Relaxed structures from a DFT study of Co(CH3NC(CH3)NCH2) adsorbed on Al/Co-terminated CoAl(110)

They can include metastable forms and reference structures, such as a clean host or a free molecule. Learned potentials proposed many of the starting structures, and made any amorphous part.

A slab (Al32C4Co33H8N2, net moment 3.2 μB), relaxed in rev-vdW-DF2 with the first 32 atoms held:
79
Lattice="9.8332 0 0 -3.2777 9.2708 0 0 0 25" pbc="T T F"
Al 0 0 6
Co 2.458 0 6
Al 4.917 0 6
Co 7.375 0 6
Co -0.819 2.318 6
Al 1.639 2.318 6
Co 4.097 2.318 6
Al 6.555 2.318 6
Al -1.639 4.635 6
Co 0.819 4.635 6
Al 3.278 4.635 6
Co 5.736 4.635 6
Co -2.458 6.953 6
Al 0 6.953 6
Co 2.458 6.953 6
Al 4.917 6.953 6
Co 0.819 1.159 8.007
Al 3.278 1.159 8.007
Co 5.736 1.159 8.007
Al 8.194 1.159 8.007
Al 0 3.477 8.007
Co 2.458 3.477 8.007
Al 4.917 3.477 8.007
Co 7.375 3.477 8.007
Co -0.819 5.794 8.007
Al 1.639 5.794 8.007
Co 4.097 5.794 8.007
Al 6.555 5.794 8.007
Al -1.639 8.112 8.007
Co 0.819 8.112 8.007
Al 3.278 8.112 8.007
Co 5.736 8.112 8.007
Co -0.815 2.314 10
Al 1.642 2.328 9.991
Co 4.102 2.33 9.989
Al 6.564 2.315 10
Al -1.636 4.63 10.029
Co 0.817 4.638 10.012
Al 3.295 4.639 10.013
Co 5.744 4.633 9.997
Al 4.919 6.948 10.003
Co -2.437 6.951 10.028
Al -0.005 6.96 10.017
Co 2.443 6.964 10.02
Co -0.831 9.26 10.038
Al 1.642 9.26 10.037
Co 4.09 9.262 9.997
Al 6.531 9.253 9.988
Co 0.789 1.169 11.914
Co 5.794 1.181 11.935
Co 7.367 3.439 11.937
Co 4.14 5.806 11.94
Co 5.719 8.087 11.928
Al 3.391 1.149 11.994
Co 2.452 3.44 11.995
Co -0.748 5.8 12.017
Al 1.743 5.729 12.057
Al 6.581 5.787 12.11
Co 0.789 7.983 12.088
Al 3.28 8.114 12.145
Al 8.208 1.139 12.154
Al -0.007 3.465 12.16
Al 4.925 3.483 12.156
Al -1.735 8.196 12.223
C 0.093 6.762 13.598
Co 1.874 1.945 13.663
H -0.814 5.955 13.657
N -0.422 8.083 13.774
H 0.79 6.416 14.374
N 2.735 0.823 14.946
C -0.082 8.862 14.872
H 1.821 8.062 15.45
H 2.705 2.69 15.9
C 0.836 8.273 15.903
C 3.141 1.69 16.059
H 4.234 1.816 16.105
H 0.436 7.324 16.291
H 0.992 8.948 16.748
H 2.769 1.316 17.026

A slab (Al32C4Co33H8N2, net moment 3.5 μB), relaxed in rev-vdW-DF2 with the first 32 atoms held:
79
Lattice="9.8332 0 0 -3.2777 9.2708 0 0 0 25" pbc="T T F"
Al 0 0 6
Co 2.458 0 6
Al 4.917 0 6
Co 7.375 0 6
Co -0.819 2.318 6
Al 1.639 2.318 6
Co 4.097 2.318 6
Al 6.555 2.318 6
Al -1.639 4.635 6
Co 0.819 4.635 6
Al 3.278 4.635 6
Co 5.736 4.635 6
Co -2.458 6.953 6
Al 0 6.953 6
Co 2.458 6.953 6
Al 4.917 6.953 6
Co 0.819 1.159 8.007
Al 3.278 1.159 8.007
Co 5.736 1.159 8.007
Al 8.194 1.159 8.007
Al 0 3.477 8.007
Co 2.458 3.477 8.007
Al 4.917 3.477 8.007
Co 7.375 3.477 8.007
Co -0.819 5.794 8.007
Al 1.639 5.794 8.007
Co 4.097 5.794 8.007
Al 6.555 5.794 8.007
Al -1.639 8.112 8.007
Co 0.819 8.112 8.007
Al 3.278 8.112 8.007
Co 5.736 8.112 8.007
Co 2.478 -0.001 10.018
Co 7.365 0.012 10.015
Al 1.615 2.3 9.99
Co 4.08 2.308 10.033
Al 6.562 2.308 10.036
Co 9.009 2.312 9.995
Al -1.628 4.637 9.995
Co 0.827 4.631 10.004
Al 3.282 4.646 9.992
Co 5.743 4.649 9.987
Al 0.001 6.944 10.033
Co 2.452 6.948 10.005
Co -2.455 6.954 9.999
Al 4.925 6.958 10.022
Al -3.276 9.267 10.004
Al 1.639 9.27 10.039
Co 0.812 1.129 11.924
Co 2.441 3.488 11.92
Co 7.447 3.516 11.927
Co -0.829 5.752 11.941
Co 5.777 8.127 11.946
Co 5.74 1.068 12.036
Al 5.052 3.454 11.994
Co 4.085 5.737 12.003
Co 0.901 8.107 12.021
Al 8.193 1.172 12.149
Al 3.353 8.047 12.073
Al -1.595 8.101 12.112
Al 3.218 1.223 12.21
Al 0.024 3.455 12.15
Al 1.625 5.793 12.194
Al 6.561 5.807 12.15
N 4.475 1 13.709
Co 3.541 4.213 13.675
C 1.017 8.811 13.9
H 1.864 8.346 14.431
H 0.108 8.629 14.502
C 4.953 1.8 14.732
N 4.564 3.059 14.839
H 6.319 0.256 15.373
H 6.297 4.047 15.599
C 5.948 1.23 15.705
H 6.809 1.907 15.802
C 5.226 3.916 15.83
H 4.761 4.915 15.805
H 5.501 1.115 16.706
H 5.12 3.52 16.852

A slab (Al32C4Co33H8N2, net moment 3.9 μB), relaxed in rev-vdW-DF2 with the first 32 atoms held:
79
Lattice="9.8332 0 0 -3.2777 9.2708 0 0 0 25" pbc="T T F"
Al 0 0 6
Co 2.458 0 6
Al 4.917 0 6
Co 7.375 0 6
Co -0.819 2.318 6
Al 1.639 2.318 6
Co 4.097 2.318 6
Al 6.555 2.318 6
Al -1.639 4.635 6
Co 0.819 4.635 6
Al 3.278 4.635 6
Co 5.736 4.635 6
Co -2.458 6.953 6
Al 0 6.953 6
Co 2.458 6.953 6
Al 4.917 6.953 6
Co 0.819 1.159 8.007
Al 3.278 1.159 8.007
Co 5.736 1.159 8.007
Al 8.194 1.159 8.007
Al 0 3.477 8.007
Co 2.458 3.477 8.007
Al 4.917 3.477 8.007
Co 7.375 3.477 8.007
Co -0.819 5.794 8.007
Al 1.639 5.794 8.007
Co 4.097 5.794 8.007
Al 6.555 5.794 8.007
Al -1.639 8.112 8.007
Co 0.819 8.112 8.007
Al 3.278 8.112 8.007
Co 5.736 8.112 8.007
Co -0.806 2.321 9.977
Al 1.642 2.309 10.012
Co 4.104 2.306 10.005
Al 6.569 2.337 9.97
Al -1.621 4.634 10.013
Co 0.828 4.633 9.993
Al 3.28 4.622 10.016
Co 5.734 4.643 9.998
Al -0.003 6.95 10.007
Co 2.468 6.948 10.028
Al 4.916 6.957 10.015
Co 7.358 6.967 10.027
Co -0.821 9.261 10.019
Al 1.617 9.266 10.008
Co 4.088 9.261 10.032
Al 6.551 9.263 10.043
Co 5.762 1.191 11.928
Co 7.383 3.449 11.924
Co 2.453 3.451 11.933
Co -0.774 5.807 11.94
Co 0.825 1.171 11.952
Al 8.233 1.193 12.021
Co 4.188 5.745 12.003
Co 0.804 8.107 12.019
Al 4.928 3.449 12.105
Al 0.001 3.484 12.145
Al 6.669 5.72 12.068
Al 1.661 5.771 12.104
Co 5.712 7.987 12.106
Al 3.21 8.111 12.095
Al 3.247 1.164 12.194
Al -1.643 8.116 12.155
H 4.181 5.849 13.643
C 5.033 6.724 13.585
Co 5.036 0.113 13.721
N 4.391 7.99 13.671
H 5.699 6.464 14.426
C 4.365 8.8 14.797
N 6.519 0.181 14.995
H 6.385 8.288 15.328
H 9.233 0.713 15.586
C 5.577 8.95 15.661
H 7.189 1.996 15.871
C 6.467 1.184 16.059
H 5.462 1.624 16.085
H 5.349 8.755 16.721
H 6.678 0.741 17.046

A slab (Al32C4Co33H8N2, net moment 3.9 μB), relaxed in rev-vdW-DF2 with the first 32 atoms held:
79
Lattice="9.8332 0 0 -3.2777 9.2708 0 0 0 25" pbc="T T F"
Al 0 0 6
Co 2.458 0 6
Al 4.917 0 6
Co 7.375 0 6
Co -0.819 2.318 6
Al 1.639 2.318 6
Co 4.097 2.318 6
Al 6.555 2.318 6
Al -1.639 4.635 6
Co 0.819 4.635 6
Al 3.278 4.635 6
Co 5.736 4.635 6
Co -2.458 6.953 6
Al 0 6.953 6
Co 2.458 6.953 6
Al 4.917 6.953 6
Co 0.819 1.159 8.007
Al 3.278 1.159 8.007
Co 5.736 1.159 8.007
Al 8.194 1.159 8.007
Al 0 3.477 8.007
Co 2.458 3.477 8.007
Al 4.917 3.477 8.007
Co 7.375 3.477 8.007
Co -0.819 5.794 8.007
Al 1.639 5.794 8.007
Co 4.097 5.794 8.007
Al 6.555 5.794 8.007
Al -1.639 8.112 8.007
Co 0.819 8.112 8.007
Al 3.278 8.112 8.007
Co 5.736 8.112 8.007
Co -0.812 2.306 10.005
Al 1.653 2.338 9.97
Co 4.111 2.321 9.976
Al 6.559 2.31 10.012
Co 0.818 4.643 9.998
Al 3.295 4.635 10.013
Co 5.745 4.634 9.994
Al 8.197 4.622 10.016
Co -2.449 6.948 10.028
Al 0 6.956 10.015
Co 2.442 6.967 10.027
Al 4.914 6.95 10.008
Co -0.828 9.261 10.032
Al 1.635 9.263 10.043
Co 4.095 9.261 10.019
Al 6.533 9.266 10.008
Co 0.846 1.192 11.927
Co 2.466 3.45 11.924
Co 7.37 3.452 11.933
Co 4.142 5.808 11.94
Al 3.317 1.194 12.02
Co 5.742 1.172 11.951
Co -0.728 5.745 12.003
Co 5.721 8.108 12.02
Al 0.012 3.449 12.105
Al 4.918 3.485 12.144
Al 1.753 5.72 12.069
Al 6.577 5.771 12.105
Co 0.795 7.988 12.105
Al -1.706 8.111 12.095
Al 8.164 1.165 12.194
Al 3.274 8.117 12.156
H -0.734 5.851 13.643
C 0.118 6.726 13.586
Co 0.122 0.118 13.722
N -0.524 7.992 13.671
H 0.783 6.467 14.427
C -0.545 8.808 14.792
N 1.612 0.195 14.988
H 1.473 8.289 15.323
H 4.331 0.718 15.571
C 0.669 8.957 15.653
H 2.283 2.026 15.828
C 1.571 1.211 16.041
H 0.563 1.645 16.079
H 0.442 8.77 16.714
H 1.804 0.784 17.03
